Relaxed structures from a DFT study of these cases:
- the reaction La* + PMe3(g) → La(PMe3)* at a top La atom (originally bonded to 9 F) on LaF3(0001)
- the reaction La(PMe3)* + 3 F* → La vacancy + LaF3(PMe3)(g) at a top La atom (originally bonded to 9 F) on LaF3(0001)
- the reaction La* + 3 F* → La vacancy + LaF3(g) at a top La atom (originally bonded to 9 F) on LaF3(0001)
- the reaction La* + 3 F* + PMe3(g) → La vacancy + LaF3(PMe3)(g) at a top La atom (originally bonded to 9 F) on LaF3(0001)
- the etch reaction LaF3(s) + PMe3(g) → LaF3(PMe3)(g) of bulk LaF3 (P-3c1)
- a top La atom (originally bonded to 9 F) carrying 1 PMe3 on LaF3(0001)

They can include metastable forms and reference structures, such as a clean host or a free molecule. Learned potentials proposed many of the starting structures, and made any amorphous part.

A slab (C3F81H9La27P), relaxed in r2SCAN+rVV10 with the first 24 atoms held:
121
Lattice="12.3864 0 0 6.1932 10.727 0 0 0 30" pbc="T T F"
F 9.851 0.834 6.003
F 6.738 0.966 6.004
F 1.99 1.778 6.003
F 3.66 4.408 6.004
F 12.938 4.535 6
F 8.18 5.353 6.004
F 9.845 7.982 6
F 6.738 8.114 6.003
F 14.376 8.937 6
F 10.323 3.577 6.57
F 16.513 7.152 6.57
F 10.322 10.725 6.57
F 0 0 7.025
F 6.193 3.575 7.03
F 12.386 7.151 7.018
La 8.314 2.275 7.205
La 4.007 2.389 7.205
La 12.455 2.486 7.204
La 14.505 5.848 7.205
La 10.198 5.968 7.205
La 6.259 6.062 7.205
La 8.312 9.424 7.204
La 16.392 9.543 7.204
La 12.455 9.638 7.205
F 8.258 0 8.022
F 2.064 3.576 8.02
F 8.257 7.15 8.02
F 2.284 0.906 8.413
F 5.835 1.141 8.414
F 10.459 1.524 8.41
F 8.481 4.484 8.412
F 12.03 4.721 8.408
F 4.263 5.106 8.418
F 14.671 8.06 8.407
F 5.836 8.295 8.408
F 10.458 8.672 8.409
F 8.086 2.163 9.605
F 12.664 2.349 9.607
F 4.02 2.647 9.601
F 14.273 5.743 9.604
F 6.473 5.927 9.603
F 10.221 6.218 9.607
F 8.086 9.311 9.606
F 12.66 9.49 9.606
F 16.413 9.791 9.605
F 4.128 0 10.348
F 10.32 3.576 10.353
F 4.129 7.148 10.359
La 2.115 1.209 10.847
La 6.173 1.156 10.847
La 10.29 1.224 10.836
La 12.369 4.728 10.836
La 4.097 4.792 10.848
La 8.301 4.782 10.837
La 6.179 8.303 10.832
La 10.291 8.378 10.839
La 14.494 8.353 10.833
F 0.003 0.003 10.979
F 6.196 3.581 10.969
F 12.386 7.154 10.987
F 8.255 -0.001 11.272
F 14.445 3.582 11.282
F 8.257 7.155 11.275
F 4.191 2.106 12.049
F 12.103 2.481 12.06
F 8.472 2.585 12.059
F 10.378 5.673 12.058
F 5.917 6.045 12.053
F 14.668 6.152 12.053
F 16.575 9.255 12.056
F 12.094 9.635 12.061
F 8.489 9.736 12.061
F 10.243 0.901 13.261
F 6.493 1.271 13.269
F 1.837 1.396 13.271
F 4.057 4.489 13.292
F 12.658 4.869 13.267
F 8.049 4.991 13.267
F 10.252 8.05 13.275
F 6.491 8.418 13.258
F 14.224 8.539 13.259
F 16.516 7.164 13.65
F 4.127 0.011 13.704
F 10.318 3.571 13.669
La 14.56 6.013 14.449
La 4.107 2.278 14.529
La 8.367 2.416 14.463
La 12.293 2.456 14.461
La 10.3 5.832 14.468
La 6.104 6.047 14.451
La 16.494 9.419 14.461
La 8.368 9.575 14.466
La 12.291 9.608 14.466
F 6.209 3.593 14.813
F 12.381 7.147 14.838
F 18.567 10.721 14.81
F 14.424 3.598 14.965
F 8.259 7.148 14.99
F 14.463 10.716 14.971
F 2.511 0.841 15.707
F 5.723 0.881 15.701
F 10.348 1.79 15.685
F 8.771 4.428 15.692
F 11.835 4.473 15.695
F 4.153 5.468 15.703
F 14.958 8.022 15.682
F 5.663 8.072 15.68
F 10.345 8.962 15.701
P 4.149 2.968 17.577
H 5.577 4.89 17.849
H 6.515 3.389 17.926
H 15.174 4.934 17.877
H 14.196 3.462 17.993
C 5.59 3.873 18.244
H 5.003 0.841 18.315
H 3.244 0.868 18.336
C 2.756 3.921 18.281
C 4.136 1.444 18.583
H 5.57 3.918 19.336
H 2.811 3.971 19.371
H 4.152 1.66 19.654

A slab (C3F81H9La27P), relaxed in r2SCAN+rVV10 with the first 24 atoms held:
121
Lattice="12.3864 0 0 6.1932 10.727 0 0 0 30" pbc="T T F"
F 9.851 0.834 6.003
F 6.738 0.966 6.004
F 1.99 1.778 6.003
F 3.66 4.408 6.004
F 12.938 4.535 6
F 8.18 5.353 6.004
F 9.845 7.982 6
F 6.738 8.114 6.003
F 14.376 8.937 6
F 10.323 3.577 6.57
F 16.513 7.152 6.57
F 10.322 10.725 6.57
F 0 0 7.025
F 6.193 3.575 7.03
F 12.386 7.151 7.018
La 8.314 2.275 7.205
La 4.007 2.389 7.205
La 12.455 2.486 7.204
La 14.505 5.848 7.205
La 10.198 5.968 7.205
La 6.259 6.062 7.205
La 8.312 9.424 7.204
La 16.392 9.543 7.204
La 12.455 9.638 7.205
F 14.448 3.584 8.005
F 8.265 7.149 8.006
F 14.446 10.721 8.008
F 2.254 0.898 8.405
F 5.832 1.152 8.424
F 10.482 1.503 8.402
F 8.474 4.475 8.423
F 12.024 4.732 8.411
F 4.274 5.102 8.429
F 14.664 8.05 8.411
F 5.844 8.325 8.4
F 10.47 8.672 8.413
F 8.152 2.1 9.596
F 12.663 2.412 9.611
F 3.931 2.623 9.591
F 14.28 5.746 9.619
F 6.496 6.013 9.594
F 10.22 6.211 9.62
F 8.141 9.282 9.611
F 12.655 9.495 9.619
F 16.36 9.758 9.609
F 4.127 0.023 10.398
F 10.302 3.564 10.403
F 4.147 7.137 10.406
F 6.196 3.581 10.668
F 0.004 0.002 10.772
La 2.1 1.232 10.832
La 6.202 1.161 10.849
La 10.277 1.2 10.819
La 12.357 4.724 10.842
La 8.283 4.801 10.842
La 6.205 8.302 10.816
La 14.504 8.344 10.837
La 10.292 8.391 10.844
La 4.091 4.765 10.852
F 12.385 7.154 10.982
F 14.43 3.608 11.27
F 8.286 7.154 11.259
F 14.433 10.699 11.255
F 4.321 2.222 12.04
F 5.948 5.882 12.049
F 12.087 2.375 12.081
F 8.311 2.64 12.054
F 10.412 5.654 12.086
F 14.668 6.195 12.083
F 16.671 9.286 12.078
F 12.057 9.61 12.088
F 8.41 9.802 12.088
F 9.905 0.864 13.176
F 1.987 1.709 13.191
F 6.689 8.148 13.175
F 6.495 1.175 13.304
F 3.986 4.534 13.333
F 12.696 4.809 13.296
F 8.122 5.034 13.309
F 10.173 8.043 13.309
F 14.258 8.613 13.293
F 4.03 0.025 13.743
F 10.347 3.481 13.701
F 4.187 7.233 13.691
F 18.569 10.719 14.173
La 6.144 6.07 14.444
La 4.059 2.303 14.511
La 8.367 2.362 14.454
La 12.418 2.448 14.483
La 10.312 5.764 14.481
La 14.608 6.058 14.469
La 8.296 9.469 14.493
La 16.434 9.532 14.484
La 12.227 9.625 14.48
F 6.205 3.584 14.717
F 12.38 7.145 14.814
F 14.458 3.692 15.098
F 8.303 7.061 15.138
F 14.365 10.717 15.125
F 2.139 0.899 15.594
F 10.492 1.452 15.571
F 5.875 8.36 15.567
F 5.599 0.89 15.727
F 8.815 4.298 15.724
F 11.81 4.421 15.737
F 4.249 5.551 15.744
F 15.008 8.027 15.726
F 10.306 9.006 15.748
P 4.093 2.873 17.578
H 5.974 4.372 17.846
H 6.473 2.677 17.942
H 3.186 5.067 17.978
H 14.309 3.83 18.06
H 4.459 0.569 18.175
H 2.753 0.996 18.283
C 5.711 3.394 18.251
C 2.947 4.07 18.349
C 3.763 1.339 18.512
H 5.699 3.453 19.342
H 3.023 4.061 19.439
H 3.865 1.484 19.59

A molecule (C3F3H9LaP), relaxed in r2SCAN+rVV10:
17
C3F3H9LaP
La -0.991 2.123 1.835
F 0.66 0.999 2.633
F -2.892 1.742 2.711
F -0.555 4.107 1.199
P -0.133 -0.058 -0.291
C -0.147 -1.641 0.618
C -0.707 -0.54 -1.958
C 1.655 0.213 -0.54
H -1.172 -1.985 0.759
H 0.416 -2.408 0.083
H 0.302 -1.478 1.598
H -0.63 0.31 -2.636
H -1.752 -0.846 -1.915
H -0.111 -1.365 -2.354
H 2.123 -0.653 -1.014
H 1.819 1.092 -1.163
H 2.114 0.386 0.434
